Relaxed surfaces of Ba2ZrO4 (I4/mmm)

Miller indices refer to the conventional cell with roughly a = 4.2 Å, c = 13.3 Å. A slab's termination, or an adsorbate's site, needn't be the most stable one. Unless it was free, the lattice is the bulk crystal's, which may come from another functional.

A (001) slab (4 Ba, 8 O and 2 Zr atoms), relaxed in r2SCAN:
14
Lattice="4.1963 0 0 0 4.1963 0 0 0 26.7725" pbc="T T F"
O 0 0 7.931
Ba 2.098 2.098 8.047
Zr 0 0 9.994
O 2.098 0 9.996
O 0 2.098 9.996
Ba 2.098 2.098 12.015
O 0 0 12.14
O 2.098 2.098 14.632
Ba 0 0 14.757
O 2.098 0 16.776
O 0 2.098 16.776
Zr 2.098 2.098 16.779
Ba 0 0 18.725
O 2.098 2.098 18.842
